Relaxed structures from a DFT study of V on Si's site at the C core of the basal 30° Shockley partial in SiC (P63mc)

They can include metastable forms and reference structures, such as a clean host or a free molecule. Learned potentials proposed many of the starting structures, and made any amorphous part.

The defect in the dipole's cell (C448Si447V, net moment 1 μB), relaxed in r2SCAN:
896
Lattice="19.1785 -20.1684 -0.681 18.2296 20.1684 0.7312 0 0 12.3107" pbc="T T T"
Si 17.151 0.311 0.035
Si 20.82 -2.199 0.135
C 15.4 -0.331 0.091
Si 11.902 0.254 0.059
C 17.267 -17.957 0.19
Si 20.83 -17.332 0.192
C 20.884 -15.441 0.248
C 20.898 -5.353 0.243
Si 19.106 -4.728 0.23
C 19.054 -2.834 0.16
C 24.433 -2.8 0.187
Si 15.494 -2.22 0.195
Si 26.209 -2.137 0.198
C 15.551 -15.434 0.285
Si 19.11 -14.808 0.259
C 19.139 -12.913 0.29
C 24.497 -12.923 0.315
Si 15.584 -12.287 0.325
Si 20.923 -12.289 0.291
C 15.592 -10.403 0.325
C 20.931 -10.397 0.303
Si 17.369 -9.771 0.302
Si 22.713 -9.761 0.325
C 17.362 -7.879 0.285
C 22.706 -7.86 0.319
Si 15.583 -7.261 0.299
Si 20.919 -7.243 0.285
C 15.564 -5.376 0.272
Si 13.784 -4.756 0.311
Si 24.474 -4.696 0.28
C 13.745 -2.864 0.275
Si 10.252 -2.31 0.331
C 13.805 -12.903 0.364
C 10.257 -10.389 0.426
C 26.286 -10.401 0.387
Si 12.037 -9.773 0.375
C 12.033 -7.891 0.356
Si 10.254 -7.284 0.415
Si 26.285 -7.211 0.394
C 10.25 -5.412 0.418
C 26.281 -5.299 0.36
Si 28.07 -9.768 0.454
C 28.067 -7.855 0.479
Si 8.481 -4.782 0.491
Si 29.895 -4.699 0.544
C 8.489 -2.902 0.526
C 31.673 -5.351 0.597
C 29.94 -2.801 0.604
Si 4.997 -2.22 0.643
Si 8.667 0.256 0.552
C 3.219 -2.844 0.661
Si 31.753 -2.192 0.689
C 5.071 -0.326 0.739
C 31.88 -0.297 0.836
Si 3.322 0.313 0.771
Si 35.419 0.321 0.835
Si 30.142 0.344 0.91
C 3.42 2.204 0.868
Si 7.032 2.804 0.925
C 8.832 2.149 1.01
C 30.202 2.243 1.025
Si 33.738 2.846 0.96
C 7.08 4.694 0.998
Si 5.295 5.344 0.965
Si 7.108 7.864 1.043
Si 28.481 2.972 1.142
Si 10.706 5.303 1.139
Si 32.016 5.375 1.069
C 10.695 7.219 1.135
C 28.491 4.828 1.163
Si 26.711 5.421 1.241
C 26.709 7.299 1.232
Si 12.476 7.856 1.214
Si 28.488 7.906 1.172
C 12.466 9.756 1.22
Si 24.927 10.4 1.227
C 24.929 12.282 1.221
Si 12.473 12.923 1.25
C 25 2.253 1.317
C 12.507 4.683 1.273
C 23.184 4.754 1.324
Si 16.081 5.349 1.335
Si 21.406 5.373 1.346
C 16.055 7.246 1.289
C 21.385 7.265 1.312
Si 17.83 7.876 1.308
Si 23.155 7.898 1.285
C 17.819 9.765 1.294
C 23.15 9.777 1.266
Si 14.25 10.391 1.265
Si 19.597 10.399 1.293
C 14.254 12.291 1.283
C 19.604 12.293 1.299
Si 17.828 12.915 1.308
Si 23.159 12.909 1.268
C 17.852 14.805 1.338
C 23.174 14.793 1.297
Si 16.08 15.438 1.338
Si 21.409 15.432 1.334
Si 25.075 0.353 1.438
C 14.375 2.189 1.446
C 19.712 2.216 1.432
Si 12.567 2.783 1.38
Si 17.925 2.837 1.433
Si 23.226 2.865 1.374
C 17.869 4.726 1.364
C 16.131 17.334 1.399
Si 17.921 17.964 1.414
C 23.345 -0.297 1.528
Si 19.811 0.321 1.538
C 18 19.859 1.492
C 18.064 -0.322 1.579
Si 14.466 0.297 1.609
C 19.927 -17.959 1.717
Si 18.163 -17.328 1.737
C 16.396 -2.847 1.734
C 21.731 -2.822 1.697
Si 18.153 -2.21 1.688
Si 23.502 -2.181 1.691
C 12.677 -0.361 1.703
C 18.213 -15.439 1.792
Si 16.445 -14.805 1.823
Si 21.788 -14.813 1.797
C 21.816 -12.915 1.829
Si 18.25 -12.289 1.834
C 18.259 -10.401 1.84
Si 20.038 -9.767 1.839
C 14.695 -7.88 1.847
C 20.031 -7.871 1.825
Si 18.248 -7.252 1.817
C 18.227 -5.364 1.781
C 23.582 -5.334 1.821
Si 16.443 -4.739 1.793
Si 21.783 -4.717 1.777
C 27.207 -2.721 1.817
Si 12.835 -2.239 1.81
C 16.47 -12.912 1.854
Si 12.924 -12.274 1.914
Si 23.604 -12.292 1.852
C 12.928 -10.397 1.906
C 23.609 -10.395 1.87
Si 14.702 -9.771 1.867
Si 25.393 -9.758 1.916
C 25.388 -7.847 1.922
Si 12.914 -7.265 1.883
Si 23.598 -7.229 1.863
C 12.895 -5.378 1.866
Si 11.114 -4.756 1.94
Si 27.191 -4.654 1.905
C 11.069 -2.828 1.945
Si 9.365 -9.773 1.974
C 9.363 -7.897 1.96
Si 7.59 -7.274 2.019
Si 28.966 -7.224 2.036
C 7.598 -5.398 2.04
C 28.976 -5.318 2.052
Si 5.839 -4.747 2.1
Si 7.669 -2.251 2.104
Si 29.052 -2.159 2.144
Si 32.581 -4.722 2.16
C 5.879 -2.851 2.155
C 32.631 -2.825 2.227
Si 2.346 -2.208 2.211
C 7.835 -0.349 2.175
Si 34.43 -2.201 2.265
C 2.417 -0.313 2.287
Si 0.664 0.319 2.312
Si 6.024 0.294 2.265
Si 27.636 0.551 2.348
C 34.519 -0.306 2.363
Si 32.761 0.33 2.401
C 6.118 2.18 2.437
Si 4.337 2.823 2.425
C 29.275 -0.293 2.455
C 32.844 2.22 2.495
C 4.389 4.715 2.487
Si 9.801 2.745 2.624
Si 31.092 2.862 2.566
C 9.796 4.657 2.639
C 31.125 4.751 2.614
Si 8.001 5.314 2.561
C 8.008 7.225 2.586
C 27.621 2.37 2.706
Si 29.37 5.419 2.694
C 29.377 7.297 2.703
Si 9.794 7.853 2.659
C 9.787 9.758 2.684
Si 11.57 10.393 2.75
Si 25.853 2.919 2.826
C 25.829 4.792 2.799
Si 13.402 5.331 2.811
Si 24.056 5.398 2.846
C 13.379 7.233 2.769
C 24.044 7.283 2.822
Si 15.157 7.867 2.817
Si 20.495 7.885 2.848
Si 25.818 7.905 2.777
C 15.145 9.76 2.81
C 20.487 9.771 2.83
C 25.816 9.779 2.758
Si 16.927 10.395 2.831
Si 22.263 10.403 2.809
C 11.57 12.301 2.774
C 16.932 12.292 2.843
C 22.268 12.291 2.809
Si 15.153 12.916 2.832
Si 20.495 12.915 2.838
C 11.623 2.137 2.907
C 22.36 2.23 2.933
C 15.198 4.715 2.878
C 20.53 4.736 2.897
Si 18.748 5.361 2.895
C 18.723 7.256 2.854
C 15.178 14.808 2.862
C 20.516 14.802 2.867
Si 18.748 15.436 2.886
C 18.794 17.33 2.942
C 26.056 -0.247 2.991
Si 22.449 0.336 3.049
C 17.052 2.206 2.986
Si 15.259 2.826 2.966
Si 20.581 2.848 2.956
C 15.412 -0.336 3.139
C 20.703 -0.311 3.096
Si 17.157 0.31 3.095
C 19.052 -2.834 3.241
Si 20.817 -2.199 3.215
C 17.267 -17.956 3.266
Si 20.831 -17.332 3.267
C 20.884 -15.442 3.325
Si 19.111 -14.808 3.336
C 15.565 -5.376 3.347
C 20.897 -5.353 3.322
Si 19.106 -4.729 3.309
C 13.747 -2.869 3.335
C 24.45 -2.787 3.263
Si 15.496 -2.224 3.261
Si 26.237 -2.117 3.282
Si 11.8 0.255 3.299
C 15.551 -15.434 3.362
C 13.806 -12.903 3.441
C 19.139 -12.913 3.368
C 24.498 -12.922 3.392
Si 15.584 -12.287 3.401
Si 20.924 -12.289 3.369
C 15.592 -10.403 3.399
C 20.931 -10.397 3.381
Si 17.369 -9.772 3.379
Si 22.713 -9.762 3.403
C 12.033 -7.891 3.433
C 17.363 -7.879 3.361
C 22.705 -7.862 3.397
Si 15.584 -7.261 3.376
Si 20.918 -7.244 3.363
C 26.283 -5.299 3.436
Si 13.785 -4.759 3.384
Si 24.48 -4.689 3.357
C 10.257 -10.388 3.504
C 26.287 -10.402 3.464
Si 12.037 -9.773 3.451
Si 28.07 -9.767 3.532
Si 10.253 -7.285 3.483
Si 26.285 -7.211 3.471
C 10.248 -5.413 3.488
C 28.067 -7.855 3.557
Si 8.476 -4.787 3.578
Si 29.894 -4.7 3.627
C 8.475 -2.911 3.635
Si 10.232 -2.313 3.592
C 31.672 -5.351 3.676
C 3.22 -2.843 3.732
C 29.936 -2.803 3.694
Si 4.999 -2.219 3.712
Si 31.748 -2.187 3.774
C 5.082 -0.324 3.78
Si 3.326 0.313 3.827
Si 8.6 0.27 3.828
C 31.86 -0.293 3.932
Si 35.421 0.321 3.913
C 3.422 2.203 3.942
Si 30.102 0.352 4.005
Si 7.036 2.806 4.014
Si 33.738 2.846 4.037
Si 5.297 5.344 4.042
C 8.817 2.145 4.078
C 30.205 2.241 4.109
C 7.081 4.697 4.075
Si 32.017 5.375 4.146
Si 7.111 7.861 4.12
C 10.222 -0.504 4.154
Si 28.475 2.929 4.229
C 28.486 4.804 4.245
Si 10.703 5.303 4.208
C 10.693 7.215 4.208
C 12.507 4.69 4.34
Si 26.713 5.416 4.319
C 26.71 7.296 4.31
Si 12.475 7.854 4.29
Si 28.487 7.908 4.25
C 12.466 9.755 4.298
C 23.15 9.778 4.343
Si 14.25 10.39 4.342
Si 24.927 10.401 4.303
C 24.929 12.283 4.297
Si 12.472 12.923 4.328
Si 23.159 12.91 4.342
C 25 2.262 4.391
Si 12.546 2.797 4.438
Si 23.227 2.867 4.449
C 17.869 4.726 4.443
C 23.184 4.755 4.401
Si 16.081 5.35 4.415
Si 21.407 5.374 4.423
C 16.054 7.246 4.368
C 21.385 7.266 4.389
Si 17.83 7.877 4.386
Si 23.155 7.898 4.362
C 17.819 9.766 4.372
Si 19.597 10.399 4.371
C 14.253 12.291 4.361
C 19.604 12.293 4.376
Si 17.828 12.915 4.386
C 17.852 14.805 4.416
C 23.174 14.794 4.368
Si 16.081 15.438 4.416
Si 21.41 15.432 4.408
Si 25.115 0.37 4.499
C 14.366 2.192 4.505
C 19.711 2.215 4.512
Si 17.924 2.836 4.514
C 16.132 17.333 4.476
Si 17.921 17.964 4.492
C 23.366 -0.288 4.589
Si 19.802 0.32 4.618
C 18 19.859 4.57
C 18.047 -0.321 4.66
Si 14.543 0.297 4.668
C 19.928 -17.96 4.793
Si 18.163 -17.329 4.814
C 16.386 -2.843 4.813
C 21.736 -2.82 4.772
Si 18.147 -2.209 4.767
Si 23.508 -2.174 4.763
C 12.852 -0.366 4.755
C 18.213 -15.439 4.87
Si 16.444 -14.805 4.901
Si 21.786 -14.811 4.874
C 16.469 -12.911 4.932
C 21.816 -12.913 4.906
Si 18.25 -12.289 4.912
Si 23.605 -12.293 4.929
C 18.259 -10.401 4.917
C 23.609 -10.396 4.948
Si 14.707 -9.776 4.944
Si 20.038 -9.767 4.916
C 14.706 -7.893 4.924
C 20.03 -7.871 4.903
Si 18.246 -7.252 4.895
Si 23.598 -7.23 4.938
C 12.929 -5.419 4.944
C 18.224 -5.364 4.859
C 23.584 -5.334 4.895
Si 16.438 -4.738 4.872
Si 21.785 -4.716 4.853
C 27.198 -2.731 4.898
Si 12.877 -2.261 4.881
Si 12.924 -12.273 4.99
C 12.929 -10.396 4.983
Si 25.393 -9.759 4.993
C 9.365 -7.889 5.038
C 25.388 -7.847 4.999
Si 12.931 -7.286 4.96
Si 11.155 -4.837 5.015
Si 27.189 -4.658 4.983
C 11.169 -3.007 5.016
Si 9.366 -9.77 5.052
Si 7.588 -7.277 5.098
Si 28.965 -7.226 5.114
C 7.59 -5.404 5.119
C 28.973 -5.322 5.131
Si 5.828 -4.755 5.178
Si 32.583 -4.724 5.237
C 5.843 -2.869 5.235
Si 7.602 -2.25 5.188
Si 29.023 -2.148 5.224
C 32.636 -2.828 5.303
Si 2.352 -2.209 5.288
Si 34.433 -2.201 5.341
C 7.614 -0.356 5.277
C 2.434 -0.313 5.362
C 34.526 -0.306 5.438
Si 0.671 0.318 5.388
Si 5.927 0.304 5.356
C 29.162 -0.262 5.516
Si 32.773 0.331 5.47
C 6.097 2.189 5.513
Si 4.329 2.832 5.503
C 32.847 2.221 5.572
Si 31.096 2.864 5.64
C 4.385 4.721 5.563
Si 8.002 5.311 5.638
Si 9.801 2.742 5.68
C 9.798 4.654 5.708
C 31.126 4.752 5.691
C 8.008 7.222 5.665
Si 9.793 7.85 5.736
C 27.592 2.373 5.779
Si 29.372 5.422 5.763
C 13.376 7.229 5.847
C 29.377 7.298 5.777
C 9.787 9.756 5.761
C 25.817 9.781 5.835
Si 11.57 10.392 5.827
C 10.244 -0.515 5.894
Si 25.839 2.929 5.901
C 25.823 4.799 5.878
Si 13.396 5.326 5.891
Si 24.053 5.401 5.924
C 18.724 7.256 5.932
C 24.043 7.285 5.899
Si 15.155 7.866 5.895
Si 20.496 7.885 5.926
Si 25.818 7.905 5.854
C 15.144 9.759 5.888
C 20.487 9.771 5.908
Si 16.926 10.394 5.909
Si 22.263 10.404 5.886
C 11.57 12.3 5.852
C 16.932 12.291 5.92
C 22.269 12.293 5.886
Si 15.153 12.915 5.909
Si 20.496 12.916 5.915
C 15.179 14.807 5.939
C 20.518 14.803 5.944
C 25.949 -0.285 6.048
C 11.64 2.155 5.965
C 22.365 2.23 6.01
Si 15.24 2.823 6.04
Si 20.584 2.848 6.034
C 15.192 4.713 5.957
C 20.532 4.736 5.974
Si 18.75 5.362 5.973
Si 18.749 15.436 5.963
C 18.797 17.331 6.02
Si 22.461 0.336 6.116
Si 27.591 0.555 6.142
C 17.04 2.206 6.064
C 15.399 -0.33 6.247
C 20.711 -0.311 6.169
Si 11.869 0.265 6.204
Si 17.15 0.311 6.191
C 17.267 -17.957 6.345
Si 20.828 -17.332 6.345
C 19.055 -2.834 6.316
C 24.433 -2.8 6.342
Si 20.82 -2.199 6.291
C 15.551 -15.434 6.44
C 20.883 -15.441 6.402
Si 19.11 -14.808 6.414
C 19.139 -12.913 6.445
Si 20.924 -12.289 6.446
C 17.362 -7.879 6.44
Si 20.919 -7.244 6.44
C 15.563 -5.375 6.427
C 20.898 -5.353 6.399
Si 19.107 -4.729 6.386
Si 24.474 -4.696 6.435
C 13.744 -2.862 6.431
Si 15.494 -2.219 6.35
Si 26.21 -2.137 6.353
C 13.805 -12.903 6.519
C 24.5 -12.927 6.47
Si 15.584 -12.287 6.48
C 15.592 -10.403 6.48
C 20.931 -10.397 6.458
C 26.287 -10.403 6.542
Si 12.037 -9.774 6.53
Si 17.369 -9.771 6.458
Si 22.713 -9.762 6.48
C 12.033 -7.892 6.511
C 22.706 -7.86 6.474
Si 15.583 -7.261 6.454
Si 26.285 -7.211 6.549
C 26.281 -5.299 6.515
Si 13.783 -4.756 6.466
Si 10.25 -2.318 6.487
C 10.257 -10.39 6.582
Si 28.07 -9.769 6.61
C 28.067 -7.856 6.635
Si 10.254 -7.285 6.571
C 10.25 -5.413 6.573
Si 8.479 -4.786 6.644
Si 29.895 -4.699 6.7
C 8.486 -2.91 6.679
Si 8.662 0.244 6.731
C 31.673 -5.351 6.753
C 3.217 -2.845 6.815
C 29.94 -2.802 6.759
Si 4.995 -2.223 6.797
Si 31.753 -2.192 6.845
C 5.067 -0.329 6.89
Si 3.319 0.312 6.923
C 31.88 -0.297 6.991
Si 35.419 0.321 6.99
C 3.415 2.203 7.018
Si 30.142 0.345 7.065
C 8.841 2.11 7.121
Si 7.042 2.785 7.083
Si 33.738 2.846 7.115
Si 5.3 5.338 7.118
C 30.202 2.243 7.18
C 7.087 4.684 7.15
Si 32.016 5.375 7.224
Si 7.11 7.86 7.198
Si 28.481 2.972 7.298
C 28.491 4.828 7.319
Si 10.697 5.295 7.286
C 10.69 7.21 7.286
Si 28.488 7.906 7.328
C 12.497 4.684 7.424
Si 26.711 5.421 7.397
C 16.054 7.246 7.445
C 26.709 7.299 7.387
Si 12.473 7.852 7.368
Si 23.155 7.898 7.441
C 12.465 9.753 7.376
C 17.819 9.766 7.45
C 23.15 9.777 7.421
Si 14.249 10.389 7.42
Si 19.597 10.399 7.448
Si 24.927 10.4 7.382
C 14.253 12.29 7.439
C 24.929 12.282 7.375
Si 12.472 12.922 7.406
Si 23.158 12.909 7.422
C 25.001 2.253 7.472
Si 12.523 2.787 7.523
Si 23.227 2.865 7.529
C 17.869 4.726 7.519
C 23.184 4.754 7.479
Si 16.08 5.35 7.49
Si 21.407 5.373 7.501
C 21.386 7.265 7.467
Si 17.83 7.876 7.464
C 19.604 12.293 7.454
Si 17.827 12.915 7.463
C 17.852 14.805 7.493
C 23.173 14.791 7.451
Si 16.08 15.438 7.493
Si 21.409 15.431 7.488
Si 25.075 0.353 7.594
C 14.342 2.189 7.587
C 19.712 2.216 7.586
Si 17.925 2.837 7.587
C 16.131 17.334 7.554
Si 17.921 17.964 7.569
C 18 19.859 7.646
C 18.064 -0.322 7.733
C 23.345 -0.297 7.684
Si 19.811 0.321 7.693
Si 18.153 -2.21 7.843
Si 23.503 -2.181 7.846
Si 14.455 0.298 7.76
C 19.927 -17.959 7.871
Si 18.163 -17.328 7.892
C 18.213 -15.439 7.947
C 18.227 -5.365 7.936
Si 16.443 -4.74 7.948
Si 21.783 -4.718 7.932
C 16.397 -2.847 7.888
C 21.732 -2.822 7.852
C 12.664 -0.35 7.851
Si 16.444 -14.805 7.978
Si 21.788 -14.814 7.951
C 16.47 -12.912 8.01
C 21.816 -12.915 7.983
Si 18.25 -12.289 7.989
Si 23.604 -12.293 8.006
C 18.259 -10.401 7.995
C 23.609 -10.396 8.025
Si 14.702 -9.771 8.022
Si 20.038 -9.767 7.994
C 14.695 -7.88 8.002
C 20.031 -7.871 7.981
Si 12.914 -7.266 8.038
Si 18.248 -7.253 7.972
Si 23.598 -7.23 8.018
C 12.895 -5.38 8.021
C 23.583 -5.334 7.976
C 27.207 -2.721 7.973
Si 12.829 -2.234 7.962
Si 12.924 -12.274 8.069
C 12.928 -10.397 8.061
Si 9.365 -9.774 8.129
Si 25.393 -9.759 8.071
C 9.363 -7.898 8.116
C 25.388 -7.847 8.077
Si 11.114 -4.758 8.096
Si 27.192 -4.654 8.06
C 11.067 -2.832 8.101
Si 7.589 -7.276 8.175
Si 28.966 -7.225 8.192
C 7.597 -5.401 8.195
C 28.976 -5.318 8.208
Si 5.836 -4.752 8.255
Si 32.581 -4.723 8.315
C 5.87 -2.861 8.31
Si 7.659 -2.269 8.257
Si 29.052 -2.159 8.3
C 7.81 -0.387 8.322
C 32.632 -2.825 8.383
Si 2.345 -2.209 8.366
Si 34.431 -2.201 8.42
C 2.416 -0.314 8.441
Si 6.014 0.284 8.417
C 34.52 -0.306 8.519
Si 0.664 0.319 8.467
Si 27.636 0.551 8.503
C 29.275 -0.293 8.61
Si 32.761 0.33 8.556
C 6.099 2.173 8.577
Si 4.329 2.82 8.573
C 4.388 4.713 8.64
C 32.844 2.22 8.65
Si 31.092 2.862 8.721
Si 7.996 5.307 8.717
C 8.005 7.22 8.743
Si 9.76 2.719 8.759
C 9.786 4.64 8.787
C 31.125 4.751 8.77
Si 29.37 5.419 8.85
Si 9.791 7.846 8.814
C 9.787 9.753 8.839
C 27.621 2.37 8.861
C 13.376 7.229 8.923
C 29.376 7.297 8.859
Si 25.818 7.905 8.933
C 25.816 9.778 8.913
Si 11.569 10.391 8.905
C 11.569 12.299 8.93
Si 25.854 2.919 8.981
C 15.194 4.713 9.03
C 25.829 4.792 8.954
Si 13.396 5.328 8.965
Si 18.748 5.361 9.05
Si 24.056 5.398 9.002
C 18.723 7.255 9.009
C 24.044 7.283 8.977
Si 15.155 7.865 8.972
Si 20.495 7.885 9.004
C 15.144 9.758 8.966
C 20.487 9.771 8.986
Si 16.926 10.394 8.986
Si 22.263 10.403 8.964
C 16.932 12.291 8.998
C 22.268 12.291 8.964
Si 15.152 12.915 8.987
Si 20.495 12.915 8.993
C 15.178 14.807 9.017
C 20.516 14.801 9.022
Si 18.748 15.436 9.041
C 26.056 -0.247 9.147
C 11.6 2.135 9.073
C 17.046 2.205 9.133
C 22.36 2.23 9.088
Si 15.25 2.823 9.109
Si 20.581 2.848 9.111
C 20.53 4.736 9.052
C 18.793 17.33 9.098
Si 17.155 0.31 9.246
Si 22.449 0.336 9.204
C 15.409 -0.337 9.288
C 20.703 -0.311 9.251
C 17.268 -17.956 9.422
Si 20.831 -17.332 9.422
C 19.052 -2.834 9.396
C 24.45 -2.787 9.418
Si 15.495 -2.224 9.414
Si 20.817 -2.199 9.37
Si 26.238 -2.117 9.437
C 15.551 -15.434 9.517
C 20.884 -15.442 9.48
Si 19.111 -14.808 9.491
C 19.139 -12.913 9.523
C 24.496 -12.923 9.547
Si 20.923 -12.289 9.524
C 20.931 -10.397 9.536
Si 17.369 -9.772 9.534
C 17.363 -7.879 9.516
Si 15.584 -7.261 9.531
Si 20.918 -7.244 9.518
C 15.565 -5.377 9.502
C 20.897 -5.353 9.478
Si 13.785 -4.759 9.537
Si 19.106 -4.729 9.464
Si 24.48 -4.689 9.512
C 13.746 -2.87 9.485
Si 11.792 0.251 9.452
C 13.806 -12.903 9.597
Si 15.584 -12.287 9.556
C 15.592 -10.403 9.555
C 26.286 -10.402 9.619
Si 12.037 -9.774 9.607
Si 22.713 -9.763 9.557
C 12.034 -7.892 9.588
C 22.706 -7.862 9.552
Si 10.253 -7.286 9.639
Si 26.285 -7.211 9.626
C 10.248 -5.415 9.644
C 26.283 -5.299 9.591
C 10.257 -10.388 9.66
Si 28.07 -9.769 9.687
C 28.067 -7.856 9.712
Si 8.476 -4.791 9.734
Si 10.228 -2.315 9.747
C 31.672 -5.351 9.831
Si 29.894 -4.7 9.782
C 8.472 -2.917 9.791
C 29.936 -2.803 9.849
C 3.218 -2.845 9.888
Si 4.997 -2.223 9.867
Si 31.748 -2.187 9.929
C 5.077 -0.328 9.937
Si 8.569 0.239 9.955
Si 3.324 0.312 9.982
C 31.86 -0.293 10.087
Si 35.421 0.321 10.068
C 8.733 2.087 10.142
C 3.42 2.202 10.096
Si 30.102 0.352 10.16
Si 7.01 2.794 10.153
Si 33.738 2.846 10.193
C 7.075 4.691 10.229
Si 5.295 5.343 10.196
C 10.212 -0.502 10.304
C 30.205 2.241 10.265
Si 32.018 5.375 10.302
Si 7.107 7.863 10.275
Si 28.475 2.929 10.385
C 28.487 4.804 10.4
Si 10.695 5.284 10.363
C 10.689 7.206 10.362
Si 12.473 7.849 10.446
Si 28.487 7.908 10.406
C 25 2.262 10.546
C 12.505 4.686 10.499
Si 26.713 5.416 10.475
C 16.053 7.244 10.522
C 21.385 7.266 10.544
C 26.71 7.296 10.465
Si 17.829 7.876 10.541
Si 23.155 7.898 10.518
C 12.464 9.751 10.454
C 17.818 9.765 10.527
C 23.15 9.778 10.498
Si 14.248 10.388 10.498
Si 19.597 10.399 10.526
Si 24.927 10.401 10.459
C 14.253 12.29 10.516
C 19.604 12.292 10.532
C 24.929 12.283 10.453
Si 12.472 12.922 10.483
Si 17.828 12.915 10.541
Si 23.158 12.909 10.498
C 23.173 14.791 10.525
Si 12.56 2.794 10.6
Si 23.227 2.866 10.604
C 17.867 4.725 10.597
C 23.184 4.755 10.556
Si 16.079 5.347 10.568
Si 21.407 5.374 10.578
C 17.852 14.804 10.571
Si 16.081 15.438 10.571
Si 21.409 15.431 10.564
C 16.132 17.333 10.631
Si 17.921 17.964 10.647
C 23.365 -0.289 10.744
Si 25.115 0.37 10.654
C 14.378 2.188 10.652
C 19.709 2.215 10.665
Si 17.921 2.835 10.665
C 18.001 19.859 10.726
C 18.045 -0.321 10.813
Si 14.543 0.293 10.819
Si 19.801 0.32 10.772
C 19.93 -17.96 10.95
C 21.736 -2.82 10.927
Si 18.146 -2.209 10.921
Si 23.507 -2.174 10.918
C 12.854 -0.377 10.901
Si 18.165 -17.329 10.97
C 18.213 -15.439 11.025
Si 21.785 -14.81 11.029
C 18.223 -5.364 11.015
Si 16.438 -4.738 11.027
Si 21.785 -4.716 11.008
C 16.385 -2.843 10.967
Si 12.878 -2.266 11.033
Si 16.444 -14.805 11.056
C 16.469 -12.911 11.087
C 21.815 -12.913 11.061
Si 12.924 -12.273 11.146
Si 18.25 -12.289 11.067
Si 23.603 -12.292 11.084
C 12.929 -10.395 11.139
C 18.259 -10.401 11.073
C 23.609 -10.395 11.103
Si 14.707 -9.776 11.1
Si 20.038 -9.767 11.072
Si 25.393 -9.759 11.148
C 14.706 -7.893 11.08
C 20.03 -7.871 11.059
Si 12.93 -7.285 11.115
Si 18.246 -7.252 11.05
Si 23.598 -7.23 11.094
C 12.928 -5.417 11.098
C 23.584 -5.334 11.05
Si 27.189 -4.658 11.139
C 27.198 -2.731 11.054
Si 9.366 -9.769 11.207
C 9.365 -7.889 11.194
C 25.388 -7.846 11.155
Si 11.154 -4.835 11.171
C 11.168 -3.004 11.171
Si 7.588 -7.276 11.254
Si 28.965 -7.226 11.269
C 7.59 -5.403 11.277
C 28.973 -5.322 11.286
Si 5.827 -4.756 11.334
Si 7.599 -2.255 11.344
Si 32.583 -4.724 11.392
C 5.841 -2.871 11.391
Si 2.353 -2.209 11.444
Si 29.023 -2.148 11.379
C 7.608 -0.365 11.433
C 32.636 -2.828 11.458
Si 34.433 -2.201 11.497
C 2.435 -0.313 11.519
Si 0.672 0.318 11.545
Si 5.923 0.302 11.512
C 34.526 -0.306 11.594
Si 32.773 0.331 11.625
C 29.162 -0.262 11.671
C 6.091 2.188 11.669
C 32.848 2.221 11.727
Si 4.325 2.832 11.658
C 4.383 4.721 11.719
V 9.843 2.686 11.779
Si 31.096 2.864 11.795
C 31.126 4.752 11.846
Si 7.991 5.315 11.794
C 8 7.229 11.82
C 27.592 2.373 11.934
C 9.781 4.692 11.893
Si 29.372 5.422 11.919
C 29.377 7.298 11.933
Si 9.791 7.845 11.893
C 9.787 9.753 11.917
C 10.254 -0.496 12.035
C 25.823 4.799 12.034
Si 13.397 5.325 12.048
C 13.376 7.228 12.002
Si 15.155 7.865 12.049
Si 25.818 7.905 12.009
C 15.144 9.758 12.043
C 25.817 9.781 11.99
Si 11.569 10.391 11.983
Si 22.263 10.403 12.042
C 11.569 12.299 12.007
C 22.269 12.292 12.042
Si 25.839 2.929 12.056
C 15.194 4.711 12.111
C 20.531 4.736 12.129
Si 18.749 5.361 12.127
Si 24.052 5.401 12.079
C 18.723 7.255 12.087
C 24.043 7.285 12.055
Si 20.495 7.885 12.081
C 20.487 9.771 12.064
Si 16.926 10.394 12.064
C 16.932 12.29 12.076
Si 15.153 12.915 12.064
Si 20.496 12.916 12.071
C 15.179 14.807 12.095
C 20.518 14.803 12.1
Si 18.75 15.437 12.119
C 25.949 -0.284 12.203
C 11.761 2.119 12.154
C 17.045 2.205 12.218
C 22.363 2.23 12.165
Si 15.248 2.82 12.195
Si 20.583 2.847 12.188
C 18.797 17.331 12.176
C 20.71 -0.311 12.323
Si 22.46 0.336 12.271
Si 27.591 0.555 12.297
